Relaxed crystal structures

MgBeSnO4 (Pnma), relaxed in HSE06:
{"group": "Pnma", "cell": {"a": 10.153, "b": 5.86, "c": 4.673}, "sites": [["Mg", "4a", 0, 0, 0], ["Sn", "4c", 0.2733, 0.25, 0.9943], ["Be", "4c", 0.0871, 0.25, 0.4386], ["O", "4c", 0.0961, 0.25, 0.7746], ["O", "4c", 0.4418, 0.25, 0.2178], ["O", "8d", 0.1643, 0.0314, 0.2685]]}

BeCr2O4 (Pnma), relaxed in HSE06:
{"group": "Pnma", "cell": {"a": 9.789, "b": 5.653, "c": 4.542}, "sites": [["Cr", "4a", 0, 0, 0], ["Cr", "4c", 0.2686, 0.25, 0.9973], ["Be", "4c", 0.0925, 0.25, 0.4298], ["O", "4c", 0.0928, 0.25, 0.776], ["O", "4c", 0.439, 0.25, 0.2288], ["O", "8d", 0.1631, 0.023, 0.2586]]}

BeRh2O4 (Pnma), relaxed in HSE06:
{"group": "Pnma", "cell": {"a": 10.072, "b": 5.811, "c": 4.559}, "sites": [["Rh", "4a", 0, 0, 0], ["Rh", "4c", 0.2691, 0.25, 1.0013], ["Be", "4c", 0.0943, 0.25, 0.435], ["O", "4c", 0.0957, 0.25, 0.7802], ["O", "4c", 0.445, 0.25, 0.2184], ["O", "8d", 0.1619, 0.0255, 0.2646]]}

BeAlRhO4 (Pnma), relaxed in HSE06:
{"group": "Pnma", "cell": {"a": 9.842, "b": 5.616, "c": 4.476}, "sites": [["Al", "4a", 0, 0, 0], ["Rh", "4c", 0.2639, 0.25, 1.0015], ["Be", "4c", 0.0856, 0.25, 0.431], ["O", "4c", 0.0824, 0.25, 0.7812], ["O", "4c", 0.4381, 0.25, 0.2511], ["O", "8d", 0.1535, 0.0196, 0.2561]]}

BeIr2O4 (Pnma), relaxed in HSE06:
{"group": "Pnma", "cell": {"a": 10.269, "b": 5.926, "c": 4.535}, "sites": [["Ir", "4a", 0, 0, 0], ["Ir", "4c", 0.2709, 0.25, 0.003], ["Be", "4c", 0.0961, 0.25, 0.4387], ["O", "4c", 0.0976, 0.25, 0.786], ["O", "4c", 0.4487, 0.25, 0.2131], ["O", "8d", 0.1616, 0.0271, 0.2665]]}

BeCoRhO4 (Pnma), relaxed in r2SCAN+U:
{"group": "Pnma", "cell": {"a": 10.134, "b": 5.715, "c": 4.606}, "sites": [["Rh", "4a", 0, 0, 0], ["Co", "4c", 0.2727, 0.25, -0.0058], ["Be", "4c", 0.0957, 0.25, 0.4293], ["O", "4c", 0.0949, 0.25, 0.7729], ["O", "4c", 0.4449, 0.25, 0.2181], ["O", "8d", 0.1607, 0.025, 0.2604]]}

BeCoRhO4 (Pnma), relaxed in HSE06:
{"group": "Pnma", "cell": {"a": 9.845, "b": 5.6, "c": 4.455}, "sites": [["Co", "4a", 0, 0, 0], ["Rh", "4c", 0.2653, 0.25, 0.0028], ["Be", "4c", 0.0848, 0.25, 0.4316], ["O", "4c", 0.0849, 0.25, 0.7843], ["O", "4c", 0.4391, 0.25, 0.2456], ["O", "8d", 0.1542, 0.0207, 0.259]]}

BeRh2O4 (Pnma), relaxed in HSE06:
{"group": "Pnma", "cell": {"a": 9.339, "b": 3.104, "c": 9.557}, "sites": [["Rh", "4c", 0.1247, 0.25, 0.5686], ["Rh", "4c", 0.1193, 0.25, 0.2023], ["Be", "4c", 0.1526, 0.25, 0.8843], ["O", "4c", -0.0072, 0.25, 0.8687], ["O", "4c", 0.2429, 0.25, 0.7494], ["O", "4c", 0.2383, 0.25, 0.024], ["O", "4c", 0.0093, 0.25, 0.387]]}

BeRh2O4 (Fd-3m), relaxed in HSE06:
{"group": "Fd-3m", "origin": 2, "cell": {"a": 8.087}, "sites": [["Be", "8a", 0.125, 0.125, 0.125], ["Rh", "16d", 0.5, 0.5, 0.5], ["O", "32e", 0.248, 0.248, 0.248]]}
